Relaxed point defects in Cu2CdSnTe2Se2 (C2)

Each is one defect in a periodic cell, named by the atoms that it adds and removes. Nearby atoms may have rearranged, and its site needn't be the most stable one. Unless it was free, the lattice is the bulk crystal's, which may come from another functional.

One Se vacancy (Cd6Cu12Se11Sn6Te12, charge -2), relaxed in r2SCAN+rVV10:
47
Lattice="-3.9189 9.03 -5.4119 3.9189 9.03 5.4119 5.405 0 -10.744" pbc="T T T"
Cd 1.502 8.963 -16.033
Se 2.32 7.465 -14.034
Cu 2.712 8.999 -12.256
Te 0.886 10.655 -11.561
Cd 5.32 5.479 -10.253
Te 3.176 13.518 -10.274
Te 3.21 7.517 -10.205
Cu 1.294 11.979 -9.413
Cu 1.353 5.986 -9.297
Se -0.41 7.55 -8.711
Se 6.171 10.516 -8.639
Sn 4.315 3.494 -8.319
Sn 4.01 9.163 -8.134
Sn 3.942 15.238 -8.08
Se 1.887 10.556 -7.561
Se 1.96 4.472 -7.538
Cu 0.176 9.005 -6.871
Cu 6.759 11.984 -6.806
Cu 7.015 6.431 -6.41
Te 4.836 7.594 -5.974
Te -1.709 10.559 -6.035
Te 4.894 13.561 -5.983
Cd 2.661 5.86 -5.41
Cd 2.734 11.899 -5.4
Cd 2.704 17.992 -5.45
Te 0.522 7.561 -4.787
Te 0.549 13.608 -4.804
Te 7.143 10.588 -4.701
Cu -0.816 11.717 -3.996
Cu -1.296 5.974 -3.882
Cu 5.274 9.043 -3.877
Se 3.484 4.477 -3.28
Se 3.498 10.541 -3.301
Sn 1.275 3.162 -2.721
Sn 1.396 15.203 -2.664
Sn 1.384 9.074 -2.527
Se 5.605 7.572 -2.05
Se -0.837 4.522 -2.024
Se -0.844 10.486 -2.039
Cu 3.917 5.992 -1.464
Cu 4.109 11.998 -1.516
Te 2.257 13.56 -0.588
Te 1.947 7.22 -0.381
Cd 0.041 11.954 -0.017
Te 4.354 10.531 0.557
Cu 2.485 8.985 1.375
Se 3.234 7.669 3.27

One Te vacancy (Cd6Cu12Se12Sn6Te11, charge -2), loosely relaxed in r2SCAN+rVV10:
47
Lattice="-3.9189 9.03 -5.4119 3.9189 9.03 5.4119 5.405 0 -10.744" pbc="T T T"
Se 2.241 7.496 -14.133
Cu 3.146 8.728 -12.373
Cd -1.068 8.97 -10.871
Cd 5.298 5.864 -10.666
Te 3.054 13.308 -10.411
Te 3.11 7.61 -10.161
Cu 1.409 5.899 -9.257
Cu 1.386 12.296 -8.86
Se -0.355 7.522 -8.747
Se 5.977 4.385 -8.625
Se 6.374 10.546 -8.628
Sn 3.917 15.116 -8.233
Sn 4.118 9.269 -8.1
Sn 4.181 2.652 -7.487
Se 2.069 4.383 -7.511
Se 1.866 10.544 -7.438
Cu 6.693 5.949 -6.937
Cu 0.097 8.999 -6.902
Cu 6.792 12.054 -6.789
Te 4.935 7.573 -5.999
Te -1.729 10.579 -6.032
Te 4.889 13.589 -5.999
Cd 2.707 5.946 -5.515
Cd 9.252 8.975 -5.349
Cd 2.746 11.939 -5.309
Te 0.522 7.568 -4.839
Te 0.476 13.559 -4.79
Te 7.187 10.676 -4.642
Cu -1.338 6.056 -3.991
Cu 5.336 9.064 -3.941
Cu -1.469 12.07 -3.95
Se 3.422 4.635 -3.269
Se 3.527 10.5 -3.241
Sn 1.304 3.201 -2.696
Sn 1.264 9.242 -2.672
Sn 1.363 15.212 -2.718
Se -0.842 4.587 -2.153
Se 5.75 7.637 -2.063
Se -0.984 10.623 -2.086
Cu 4.116 12.044 -1.497
Cu 4.065 6.062 -1.413
Te 2.105 7.515 -0.568
Te 2.216 13.56 -0.627
Cd 0.038 11.901 0.037
Te 4.545 10.553 0.564
Cu 2.695 8.978 1.452
Se 3.102 7.476 3.292

One Cu vacancy (Cd6Cu11Se12Sn6Te12, charge -1), relaxed in r2SCAN+rVV10:
47
Lattice="-3.9189 9.03 -5.4119 3.9189 9.03 5.4119 5.405 0 -10.744" pbc="T T T"
Se 2.292 7.52 -14.036
Cu 2.917 9.037 -12.243
Te 0.993 10.561 -11.387
Cd 5.413 5.878 -10.691
Te 3.205 7.56 -10.165
Te 3.205 13.567 -10.183
Cu 1.354 5.991 -9.294
Cu 1.356 12.004 -9.293
Se -0.427 7.522 -8.664
Se 6.225 4.436 -8.635
Se 6.197 10.525 -8.646
Sn 4.074 3.179 -8.062
Sn 4.049 9.181 -8.061
Sn 4.069 15.181 -8.083
Se 1.901 4.492 -7.487
Se 1.899 10.513 -7.477
Cu 6.722 5.985 -6.88
Cu 0.039 9.052 -6.856
Cu 6.765 12.008 -6.819
Te 4.911 7.567 -5.969
Te 4.886 13.563 -5.963
Te -1.667 10.702 -5.911
Cd 2.707 5.914 -5.378
Cd -3.82 8.983 -5.431
Cd 2.621 11.982 -5.352
Cd 2.703 17.952 -5.384
Te 0.508 7.557 -4.796
Te 7.144 10.557 -4.733
Te 0.367 13.504 -4.702
Cu -1.338 5.994 -3.915
Cu 5.278 9.001 -3.872
Se 3.49 4.497 -3.266
Se 3.473 10.502 -3.27
Sn 1.37 3.104 -2.675
Sn 1.332 9.14 -2.655
Sn 1.341 15.175 -2.739
Se -0.764 10.535 -2.221
Se -0.77 4.489 -2.115
Se 5.83 7.478 -2.077
Cu 4.017 12.016 -1.474
Cu 4.107 5.914 -1.389
Te 2.227 7.516 -0.589
Te 2.181 13.591 -0.597
Cd -0.011 11.877 -0.077
Te 4.407 10.565 0.609
Cu 2.57 8.986 1.493
Se 3.144 7.522 3.327

One Cd vacancy (Cd5Cu12Se12Sn6Te12, charge -2), relaxed in r2SCAN+rVV10:
47
Lattice="-3.9189 9.03 -5.4119 3.9189 9.03 5.4119 5.405 0 -10.744" pbc="T T T"
Se 2.294 7.497 -14.042
Cu 2.899 8.932 -12.169
Te 1.019 10.532 -11.386
Te 3.471 7.396 -10.216
Te 3.195 13.583 -10.159
Cu 1.495 6.056 -9.32
Cu 1.33 12.01 -9.302
Se 6.153 4.615 -8.772
Se -0.37 7.494 -8.696
Se 6.176 10.513 -8.611
Sn 4.164 3.203 -8.077
Sn 4.019 9.104 -8.147
Sn 4.041 15.206 -8.044
Se 1.951 4.49 -7.498
Se 1.917 10.516 -7.489
Cu 6.723 5.941 -6.875
Cu 0.117 9.004 -6.874
Cu 6.839 12.056 -6.863
Te 4.907 7.572 -5.973
Te -1.725 10.593 -6.007
Te 4.924 13.572 -5.955
Cd 2.703 5.917 -5.372
Cd 2.702 11.937 -5.372
Cd 2.703 17.967 -5.372
Te 0.5 7.573 -4.769
Te 0.486 13.575 -4.787
Te 7.133 10.593 -4.734
Cu -1.307 5.935 -3.865
Cu 5.289 9.005 -3.869
Cu -1.431 12.065 -3.879
Se 3.487 10.515 -3.254
Se 3.453 4.49 -3.245
Sn 1.24 3.199 -2.667
Sn 1.363 15.208 -2.7
Sn 1.385 9.104 -2.595
Se -0.773 10.513 -2.135
Se -0.747 4.611 -1.966
Se 5.774 7.495 -2.048
Cu 3.911 6.055 -1.422
Cu 4.075 12.009 -1.441
Te 2.21 13.583 -0.585
Te 1.933 7.398 -0.534
Cd -0.001 11.916 -0.001
Cd 0.002 17.959 0.002
Te 4.385 10.528 0.641
Cu 2.503 8.932 1.422
Se 3.114 7.503 3.299

One Sn vacancy (Cd6Cu12Se12Sn5Te12, charge -4), loosely relaxed in r2SCAN+rVV10:
47
Lattice="-3.9189 9.03 -5.4119 3.9189 9.03 5.4119 5.405 0 -10.744" pbc="T T T"
Se 2.292 7.546 -14.055
Cu 2.674 9.08 -12.182
Te 0.875 10.786 -11.641
Cd -1.04 9.062 -10.837
Cd 5.33 11.911 -10.744
Cd 5.399 5.741 -10.504
Te 3.195 7.536 -10.178
Te 3.135 13.577 -10.161
Cu 1.268 11.93 -9.411
Cu 1.382 5.94 -9.198
Se -0.424 7.52 -8.706
Se 6.187 10.525 -8.609
Se 6.075 4.333 -8.514
Sn 4.052 9.117 -8.06
Sn 4.053 15.2 -8.06
Se 2.036 4.333 -7.605
Se 1.917 10.527 -7.515
Cu 6.74 5.94 -6.926
Cu 0.125 8.996 -6.869
Cu 6.83 11.925 -6.717
Te -1.714 10.571 -5.987
Te 4.972 13.577 -5.96
Te 4.917 7.533 -5.943
Cd 2.706 5.745 -5.616
Cd 2.778 11.908 -5.377
Cd 9.149 9.063 -5.279
Te 0.564 7.517 -4.8
Te 0.556 13.554 -4.789
Te 7.229 10.788 -4.482
Cu -1.34 5.999 -3.919
Cu 5.434 9.077 -3.937
Cu -1.393 12.085 -3.886
Se 3.481 4.512 -3.287
Se 3.542 10.491 -3.244
Sn 1.351 3.147 -2.689
Sn 1.351 9.179 -2.687
Sn 1.353 15.217 -2.688
Se -0.781 4.51 -2.089
Se 5.816 7.546 -2.062
Se -0.838 10.49 -2.13
Cu 4.044 6 -1.454
Cu 4.098 12.087 -1.489
Te 2.136 7.516 -0.573
Te 2.147 13.556 -0.586
Te 4.414 10.57 0.61
Cu 2.577 8.995 1.494
Se 3.132 7.524 3.332

One Sn vacancy (Cd6Cu12Se12Sn5Te12, charge -3, atomic moments summing to 0.8 μB), loosely relaxed in r2SCAN+rVV10:
47
Lattice="-3.9189 9.03 -5.4119 3.9189 9.03 5.4119 5.405 0 -10.744" pbc="T T T"
Se 2.29 7.537 -14.056
Cu 2.668 9.079 -12.188
Te 0.882 10.809 -11.659
Cd -1.017 9.052 -10.861
Cd 5.344 11.897 -10.739
Cd 5.378 5.746 -10.513
Te 3.179 7.536 -10.178
Te 3.157 13.582 -10.175
Cu 1.296 11.942 -9.419
Cu 1.357 5.955 -9.174
Se -0.439 7.533 -8.71
Se 6.198 10.52 -8.599
Se 6.12 4.34 -8.529
Sn 4.053 9.122 -8.061
Sn 4.054 15.188 -8.061
Se 1.987 4.34 -7.591
Se 1.909 10.521 -7.522
Cu 6.754 5.956 -6.949
Cu 0.112 9.002 -6.867
Cu 6.807 11.938 -6.702
Te -1.736 10.564 -5.979
Te 4.929 7.536 -5.944
Te 4.951 13.582 -5.948
Cd 2.728 5.748 -5.607
Cd 2.765 11.897 -5.381
Cd 9.125 9.053 -5.258
Te 0.574 7.51 -4.814
Te 0.554 13.568 -4.798
Te 7.224 10.809 -4.46
Cu -1.327 6.006 -3.911
Cu 5.44 9.077 -3.931
Cu -1.346 12.076 -3.887
Se 3.487 4.499 -3.29
Se 3.539 10.48 -3.25
Sn 1.351 3.144 -2.688
Sn 1.351 9.156 -2.688
Sn 1.352 15.21 -2.687
Se -0.785 4.497 -2.086
Se 5.817 7.536 -2.063
Se -0.836 10.481 -2.126
Cu 4.03 6.006 -1.462
Cu 4.048 12.075 -1.489
Te 2.127 7.509 -0.561
Te 2.15 13.568 -0.576
Te 4.44 10.564 0.603
Cu 2.593 9.002 1.491
Se 3.144 7.535 3.334

One interstitial Se atom (Cd6Cu12Se13Sn6Te12, charge -2), loosely relaxed in r2SCAN+rVV10:
49
Lattice="-3.9189 9.03 -5.4119 3.9189 9.03 5.4119 5.405 0 -10.744" pbc="T T T"
Se 2.272 7.514 -14.206
Cu 2.723 9.323 -12.742
Te 0.958 10.805 -11.489
Cd -1.096 9.019 -10.754
Cd 5.236 11.799 -10.635
Te 2.355 8.263 -10.469
Te 3.132 13.554 -10.057
Cu 1.363 5.861 -9.202
Cu 1.353 11.927 -9.169
Se 3.797 6.122 -9.123
Se -0.433 7.461 -8.665
Se 6.689 4.337 -8.587
Se 6.099 10.341 -8.623
Sn 3.917 8.919 -8.154
Sn 4.038 3.632 -8.115
Sn 4.093 15.203 -8.036
Se 1.502 4.359 -7.272
Se 1.962 10.519 -7.339
Cu 0.158 8.974 -6.903
Cu 6.773 11.86 -6.878
Cu 6.701 5.915 -6.777
Te -1.662 10.555 -6.025
Te 5.059 13.574 -6.003
Te 4.907 7.531 -5.848
Cd 2.691 5.818 -5.444
Cd 9.264 9.076 -5.379
Cd 2.932 11.894 -5.319
Te 0.794 13.636 -4.855
Te 0.492 7.493 -4.816
Te 7.126 10.679 -4.645
Cu -0.913 11.973 -4.046
Cu -1.338 5.942 -3.938
Cu 5.333 9.022 -3.85
Se 3.51 4.48 -3.26
Se 3.485 10.438 -3.174
Sn 1.377 3.113 -2.715
Sn 1.37 9.035 -2.69
Sn 1.329 15.19 -2.593
Se -0.667 10.53 -2.187
Se -0.788 4.425 -2.14
Se 5.91 7.568 -2.027
Cu 4.14 6.009 -1.508
Cu 3.775 11.822 -1.247
Te 2.257 7.481 -0.576
Te 1.98 13.47 -0.497
Cd 0.344 5.553 -0.014
Te 4.38 10.402 0.745
Cu 2.507 8.858 1.571
Se 3.074 7.467 3.411

One interstitial Se atom (Cd6Cu12Se13Sn6Te12, charge -1, atomic moments summing to 0.7 μB), loosely relaxed in r2SCAN+rVV10:
49
Lattice="-3.9189 9.03 -5.4119 3.9189 9.03 5.4119 5.405 0 -10.744" pbc="T T T"
Se 2.259 7.509 -14.183
Cu 2.721 9.264 -12.66
Te 0.915 10.758 -11.486
Cd -1.136 8.972 -10.745
Cd 5.28 11.826 -10.667
Te 2.435 8.198 -10.382
Te 3.135 13.531 -10.074
Cu 1.409 5.932 -9.18
Cu 1.335 11.917 -9.2
Se 3.882 6.114 -9.136
Se 6.641 4.33 -8.573
Se -0.454 7.448 -8.638
Se 6.106 10.381 -8.618
Sn 4.059 3.552 -8.171
Sn 3.927 9.012 -8.091
Sn 4.075 15.191 -8.053
Se 1.605 4.347 -7.31
Se 1.929 10.545 -7.336
Cu 0.152 8.974 -6.889
Cu 6.735 11.918 -6.868
Cu 6.731 5.915 -6.772
Te -1.681 10.54 -6.038
Te 5.02 13.607 -5.969
Te 4.928 7.536 -5.865
Cd 2.706 5.839 -5.427
Cd 9.267 9.048 -5.376
Cd 2.876 11.931 -5.309
Te 0.498 7.497 -4.815
Te 0.705 13.622 -4.833
Te 7.116 10.663 -4.678
Cu -0.987 11.927 -4.031
Cu -1.339 5.963 -3.925
Cu 5.316 9.021 -3.851
Se 3.507 4.476 -3.258
Se 3.48 10.452 -3.197
Sn 1.369 3.111 -2.726
Sn 1.372 9.051 -2.706
Sn 1.316 15.166 -2.594
Se -0.795 4.425 -2.151
Se -0.684 10.499 -2.162
Se 5.895 7.55 -2.043
Cu 4.134 6.001 -1.503
Cu 3.844 11.848 -1.287
Te 2.269 7.514 -0.586
Te 2.051 13.484 -0.503
Cd 0.382 5.562 -0.073
Te 4.374 10.413 0.723
Cu 2.496 8.887 1.567
Se 3.083 7.466 3.385

One interstitial Se atom (Cd6Cu12Se13Sn6Te12, charge -3, atomic moments summing to 0.7 μB), loosely relaxed in r2SCAN+rVV10:
49
Lattice="-3.9189 9.03 -5.4119 3.9189 9.03 5.4119 5.405 0 -10.744" pbc="T T T"
Se 2.255 7.511 -14.27
Cu 2.763 9.266 -12.755
Te 1.004 10.775 -11.502
Cd -1.057 9.013 -10.762
Cd 5.231 11.739 -10.596
Te 2.221 8.164 -10.546
Te 3.148 13.524 -10.041
Cu 1.304 5.832 -9.199
Cu 1.334 11.921 -9.186
Se 3.749 6.125 -9.145
Se -0.462 7.454 -8.652
Se 6.712 4.368 -8.597
Se 6.25 10.424 -8.584
Sn 3.976 8.931 -8.228
Sn 4.054 3.689 -8.042
Sn 4.096 15.201 -8.024
Se 1.914 10.498 -7.369
Se 1.462 4.366 -7.268
Cu 0.118 8.978 -6.897
Cu 6.842 11.926 -6.837
Cu 6.713 5.907 -6.746
Te -1.702 10.559 -6.02
Te 5.034 13.541 -5.994
Te 4.912 7.508 -5.822
Cd 2.682 5.843 -5.47
Cd 9.199 9.105 -5.4
Cd 2.919 11.825 -5.367
Te 0.829 13.612 -4.853
Te 0.477 7.503 -4.822
Te 7.114 10.726 -4.592
Cu -0.913 11.977 -4.054
Cu -1.336 5.942 -3.955
Cu 5.337 9.019 -3.843
Se 3.513 4.503 -3.274
Se 3.477 10.424 -3.183
Sn 1.389 3.143 -2.716
Sn 1.365 9.024 -2.682
Sn 1.317 15.165 -2.578
Se -0.671 10.528 -2.19
Se -0.75 4.483 -2.125
Se 5.905 7.564 -2.009
Cu 4.137 5.996 -1.489
Cu 3.738 11.819 -1.268
Te 2.281 7.5 -0.552
Te 1.949 13.444 -0.481
Cd 0.344 5.597 0.014
Te 4.439 10.425 0.723
Cu 2.579 8.889 1.579
Se 3.066 7.462 3.404

One interstitial Te atom (Cd6Cu12Se12Sn6Te13, charge -2), loosely relaxed in r2SCAN+rVV10:
49
Lattice="-3.9189 9.03 -5.4119 3.9189 9.03 5.4119 5.405 0 -10.744" pbc="T T T"
Se 2.233 7.521 -14.155
Cu 2.774 8.961 -12.307
Te 0.862 10.378 -11.374
Cd 5.395 11.927 -10.719
Te 3.579 7.508 -10.363
Te 3.166 13.515 -10.179
Cu 1.716 6.018 -9.417
Cu 1.406 11.868 -9.373
Se 0.423 7.954 -8.762
Se 6.212 10.44 -8.675
Se 6.143 4.437 -8.54
Sn 4.044 9.124 -8.156
Sn 4.042 15.174 -8.127
Sn 4.01 3.077 -7.986
Se 1.88 4.5 -7.574
Se 2.065 10.629 -7.441
Cu 6.811 12 -6.974
Cu 6.587 5.956 -6.77
Cu 0.209 9.157 -6.733
Te 5.044 13.593 -6.072
Te 4.761 7.551 -5.998
Te -1.879 10.516 -6.01
Cd 2.555 5.933 -5.464
Cd 9.006 8.943 -5.396
Cd 2.763 12.045 -5.33
Cd 2.556 17.692 -5.306
Te 0.221 13.29 -5.071
Te 6.97 10.674 -4.753
Te 0.485 7.623 -4.689
Te 2.267 15.041 -4.2
Cu 5.168 9.033 -3.971
Cu -1.347 5.967 -3.905
Cu -1.537 11.878 -3.868
Se 3.478 4.377 -3.518
Se 3.448 10.551 -3.246
Sn 1.374 3.093 -2.755
Sn 1.35 9.177 -2.575
Se 5.78 7.467 -2.269
Se -0.704 4.485 -2.105
Se -0.841 10.491 -2.078
Cu 4.063 5.827 -1.721
Sn 1.723 16.094 -1.669
Cu 4.074 12.011 -1.436
Te 2.427 7.488 -0.632
Te 2.186 13.471 -0.513
Cd 0.319 5.772 -0.026
Te 4.411 10.479 0.608
Cu 2.605 8.896 1.521
Se 2.933 7.406 3.331

One interstitial Te atom (Cd6Cu12Se12Sn6Te13, charge -1, atomic moments summing to 0.7 μB), loosely relaxed in r2SCAN+rVV10:
49
Lattice="-3.9189 9.03 -5.4119 3.9189 9.03 5.4119 5.405 0 -10.744" pbc="T T T"
Se 2.268 7.508 -14.103
Cu 2.822 8.971 -12.279
Te 0.896 10.392 -11.383
Te 3.431 7.531 -10.27
Te 3.186 13.546 -10.172
Cu 1.584 6.031 -9.382
Cu 1.366 11.927 -9.412
Se 6.256 10.478 -8.722
Se 6.142 4.407 -8.554
Se 0.203 7.799 -8.497
Sn 4.094 9.185 -8.145
Sn 4.048 15.186 -8.099
Sn 4.005 3.059 -8.007
Se 1.884 4.474 -7.578
Se 2.11 10.704 -7.491
Cu 6.819 11.982 -6.962
Cu 6.612 5.949 -6.792
Cu 0.396 9.291 -6.63
Te -1.845 10.439 -6.06
Te 5.062 13.58 -6.06
Te 4.803 7.568 -6.016
Cd 2.568 5.966 -5.514
Cd 9.075 8.873 -5.349
Cd 2.739 12.054 -5.291
Te 0.076 13.207 -5.249
Cd 2.648 17.666 -5.246
Te 7.03 10.632 -4.776
Te 0.498 7.641 -4.681
Te 2.059 14.88 -4.295
Cu 5.215 9.025 -3.968
Cu -1.315 5.979 -3.868
Cu -1.573 11.804 -3.898
Se 3.454 4.421 -3.561
Se 3.47 10.532 -3.257
Sn 1.376 3.109 -2.752
Sn 1.358 9.19 -2.568
Se 5.794 7.504 -2.235
Se -0.711 4.482 -2.085
Se -0.816 10.511 -2.064
Cu 4.015 5.92 -1.795
Sn 1.704 15.98 -1.821
Cu 4.096 11.973 -1.439
Te 2.354 7.486 -0.61
Te 2.286 13.516 -0.5
Cd 0.202 5.815 0.017
Cd 0.027 12.004 -0.01
Te 4.461 10.472 0.601
Cu 2.644 8.927 1.513
Se 2.937 7.433 3.314

One interstitial Cu atom (Cd6Cu13Se12Sn6Te12, charge +1), relaxed in r2SCAN+rVV10:
49
Lattice="-3.9189 9.03 -5.4119 3.9189 9.03 5.4119 5.405 0 -10.744" pbc="T T T"
Se 2.3 7.526 -14.07
Cu 2.816 9.005 -12.25
Te 0.992 10.584 -11.383
Te 3.179 7.551 -10.178
Te 3.182 13.578 -10.189
Cu 1.346 5.992 -9.298
Cu 1.325 12.04 -9.312
Se 6.23 4.501 -8.652
Se -0.484 7.531 -8.67
Se 6.162 10.528 -8.65
Sn 4.075 3.164 -8.075
Sn 4.046 9.147 -8.077
Sn 4.058 15.229 -8.14
Se 1.923 4.501 -7.497
Se 1.896 10.511 -7.543
Cu 6.729 6.001 -6.842
Cu 0.186 9.007 -6.802
Cu 6.867 11.918 -6.839
Te 4.895 7.565 -5.964
Te -1.699 10.564 -6.023
Te 4.944 13.564 -6.049
Cd 2.71 5.905 -5.375
Cd 2.725 11.802 -5.416
Cd 2.689 18.008 -5.412
Te 0.504 7.531 -4.769
Te 0.512 13.583 -4.757
Te 7.108 10.563 -4.721
Cu 2.953 14.475 -4.65
Cu -1.353 5.98 -3.912
Cu 5.262 8.994 -3.879
Cu -1.383 11.931 -3.9
Se 3.489 4.514 -3.248
Se 3.502 10.515 -3.246
Sn 1.354 3.158 -2.693
Sn 1.36 9.153 -2.686
Sn 1.259 15.228 -2.556
Se -0.788 4.503 -2.107
Se 5.833 7.51 -2.081
Se -0.78 10.493 -2.099
Cu 4.07 12.019 -1.456
Cu 4.066 5.992 -1.444
Te 2.216 7.557 -0.585
Te 2.224 13.559 -0.566
Cd 0.001 5.926 -0.002
Cd -0.011 11.947 -0.014
Cd 0.003 17.997 -0.002
Te 4.402 10.582 0.63
Cu 2.543 9.036 1.476
Se 3.049 7.572 3.304

One interstitial Cd atom (Cd7Cu12Se12Sn6Te12, charge +2), relaxed in r2SCAN+rVV10:
49
Lattice="-3.9189 9.03 -5.4119 3.9189 9.03 5.4119 5.405 0 -10.744" pbc="T T T"
Cd 1.497 8.993 -16.101
Se 2.282 7.491 -14.059
Cu 2.82 8.995 -12.277
Te 1.005 10.559 -11.392
Cd 5.36 11.943 -10.779
Te 3.231 7.526 -10.226
Te 3.18 13.592 -10.167
Cu 1.324 12.045 -9.351
Cu 1.435 6.006 -9.298
Se -0.478 7.496 -8.677
Se 6.133 10.54 -8.673
Se 6.263 4.505 -8.636
Sn 4.137 3.138 -8.081
Sn 4.053 9.109 -8.111
Sn 4.023 15.234 -8.092
Se 1.826 10.399 -7.674
Se 2.028 4.532 -7.414
Cu 0.097 8.942 -6.853
Cu 6.821 11.941 -6.863
Cu 6.682 6.004 -6.814
Te -1.685 10.568 -5.992
Te 4.929 13.52 -6.036
Te 4.882 7.594 -5.942
Cd 2.738 11.661 -5.662
Cd 2.705 17.992 -5.404
Cd 2.727 5.96 -5.245
Te 0.493 7.557 -4.761
Te 7.107 10.594 -4.736
Te 0.593 13.603 -4.702
Cu -1.316 5.999 -3.868
Cu 5.316 9.013 -3.863
Cu -1.278 12.015 -3.918
Cd 3.326 13.441 -3.457
Se 3.49 10.504 -3.28
Se 3.51 4.493 -3.199
Sn 1.364 3.147 -2.669
Sn 1.33 9.143 -2.648
Sn 1.145 15.41 -2.56
Se -0.786 4.475 -2.114
Se 5.811 7.524 -2.063
Se -0.795 10.503 -2.117
Cu 4.094 5.977 -1.399
Cu 4.102 12.013 -1.392
Te 2.23 7.541 -0.569
Te 2.163 13.64 -0.573
Cd 0.035 5.875 -0.013
Te 4.408 10.567 0.653
Cu 2.509 9.054 1.466
Se 2.929 7.655 3.358

One interstitial Cd atom (Cd7Cu12Se12Sn6Te12, charge +1, atomic moments summing to 0.7 μB), relaxed in r2SCAN+rVV10:
49
Lattice="-3.9189 9.03 -5.4119 3.9189 9.03 5.4119 5.405 0 -10.744" pbc="T T T"
Se 2.287 7.474 -14.063
Cu 2.84 8.965 -12.27
Te 1.024 10.534 -11.388
Cd 5.393 17.982 -10.716
Te 3.337 7.508 -10.235
Te 3.161 13.594 -10.165
Cu 1.564 5.942 -9.326
Cu 1.332 12.02 -9.342
Se -0.258 7.478 -8.737
Se 6.104 10.591 -8.707
Se 6.277 4.469 -8.628
Sn 4.15 3.104 -8.082
Sn 4.065 9.12 -8.109
Sn 4.031 15.218 -8.084
Se 1.86 10.417 -7.641
Se 2.044 4.489 -7.421
Cu 0.13 8.927 -6.88
Cu 6.807 11.942 -6.867
Cu 6.554 5.987 -6.798
Te -1.684 10.522 -6
Te 4.924 13.511 -6.031
Te 4.767 7.59 -5.912
Cd 2.672 11.739 -5.604
Cd 2.746 17.932 -5.374
Cd 2.65 5.913 -5.239
Te 0.462 7.561 -4.758
Te 7.105 10.582 -4.741
Te 0.598 13.616 -4.674
Cu -1.312 5.968 -3.862
Cu 5.298 9.017 -3.858
Cu -1.249 11.985 -3.926
Cd 3.26 13.617 -3.394
Se 3.489 10.534 -3.285
Se 3.505 4.472 -3.202
Sn 1.368 3.104 -2.68
Sn 1.36 9.14 -2.659
Sn 1.09 15.672 -2.55
Se -0.766 4.453 -2.103
Se 5.818 7.514 -2.067
Se -0.781 10.479 -2.123
Cu 4.117 5.948 -1.394
Cu 4.087 12.032 -1.405
Te 2.275 7.548 -0.579
Te 2.152 13.663 -0.598
Cd -0.043 11.988 -0.087
Cd 0.121 5.847 -0.024
Te 4.431 10.527 0.626
Cu 2.48 9.081 1.458
Se 2.667 7.74 3.415

One interstitial Sn atom (Cd6Cu12Se12Sn7Te12, charge +2), relaxed in r2SCAN+rVV10:
49
Lattice="-3.9189 9.03 -5.4119 3.9189 9.03 5.4119 5.405 0 -10.744" pbc="T T T"
Se 2.275 7.518 -14.077
Cu 2.823 9.004 -12.306
Te 0.997 10.526 -11.39
Cd 5.336 11.916 -10.745
Cd 5.394 18.038 -10.699
Te 3.289 7.57 -10.249
Te 3.171 13.588 -10.183
Cu 1.344 12.02 -9.373
Cu 1.541 6.03 -9.331
Se -0.476 7.51 -8.666
Se 6.167 10.519 -8.663
Se 6.24 4.496 -8.625
Sn 4.146 3.112 -8.071
Sn 4.07 9.123 -8.099
Sn 4.025 15.248 -8.132
Se 1.853 10.416 -7.664
Se 2.086 4.553 -7.376
Cu 0.114 8.964 -6.873
Cu 6.836 11.939 -6.87
Cu 6.677 6.004 -6.82
Te 4.961 13.544 -6.116
Te -1.697 10.558 -6.015
Te 4.889 7.595 -5.942
Cd 2.635 11.759 -5.641
Cd 2.704 17.954 -5.409
Cd 2.725 6.016 -5.199
Te 0.476 7.584 -4.765
Te 0.439 13.596 -4.761
Te 7.088 10.603 -4.73
Cu 5.305 9.008 -3.862
Cu -1.349 11.981 -3.934
Cu -1.317 6.024 -3.842
Sn 3.456 13.461 -3.388
Se 3.471 10.473 -3.264
Se 3.524 4.466 -3.234
Sn 1.366 3.156 -2.675
Sn 1.304 9.143 -2.631
Sn 1.127 15.335 -2.592
Se -0.781 4.484 -2.109
Se 5.8 7.506 -2.073
Se -0.807 10.523 -2.117
Cu 4.052 5.971 -1.45
Cu 4.128 11.995 -1.323
Te 2.233 7.546 -0.576
Te 2.119 13.635 -0.496
Cd 0.06 5.871 -0.008
Te 4.423 10.527 0.686
Cu 2.521 9.016 1.478
Se 2.949 7.629 3.37

One interstitial Sn atom (Cd6Cu12Se12Sn7Te12, charge +1, atomic moments summing to 0.7 μB), relaxed in r2SCAN+rVV10:
49
Lattice="-3.9189 9.03 -5.4119 3.9189 9.03 5.4119 5.405 0 -10.744" pbc="T T T"
Se 2.281 7.507 -14.077
Cu 2.861 8.97 -12.292
Te 1.028 10.497 -11.376
Cd 5.331 11.958 -10.789
Cd 5.368 18.006 -10.713
Te 3.398 7.537 -10.256
Te 3.146 13.592 -10.182
Cu 1.651 5.968 -9.369
Cu 1.342 12.009 -9.357
Se -0.228 7.503 -8.738
Se 6.139 10.564 -8.694
Se 6.266 4.446 -8.626
Sn 4.161 3.081 -8.056
Sn 4.075 9.133 -8.097
Sn 4.037 15.231 -8.127
Se 1.874 10.435 -7.632
Se 2.088 4.504 -7.411
Cu 0.142 8.942 -6.884
Cu 6.819 11.945 -6.877
Cu 6.527 5.974 -6.813
Te 4.951 13.537 -6.106
Te -1.7 10.507 -6.031
Te 4.77 7.595 -5.903
Cd 2.617 11.799 -5.595
Cd 2.736 17.908 -5.385
Cd 2.644 5.94 -5.224
Te 0.457 7.576 -4.757
Te 7.094 10.608 -4.727
Te 0.463 13.61 -4.694
Cu -1.312 11.934 -3.953
Cu 5.297 9.025 -3.855
Cu -1.318 5.998 -3.842
Se 3.459 10.507 -3.273
Sn 3.35 13.633 -3.349
Se 3.513 4.457 -3.229
Sn 1.368 3.118 -2.682
Sn 1.342 9.127 -2.639
Sn 1.048 15.653 -2.572
Se -0.766 4.466 -2.102
Se 5.815 7.501 -2.079
Se -0.782 10.496 -2.124
Cu 4.115 5.925 -1.425
Cu 4.089 12.015 -1.354
Te 2.299 7.539 -0.58
Te 2.091 13.672 -0.533
Cd 0.153 5.832 -0.02
Te 4.443 10.511 0.651
Cu 2.512 9.046 1.475
Se 2.66 7.718 3.442
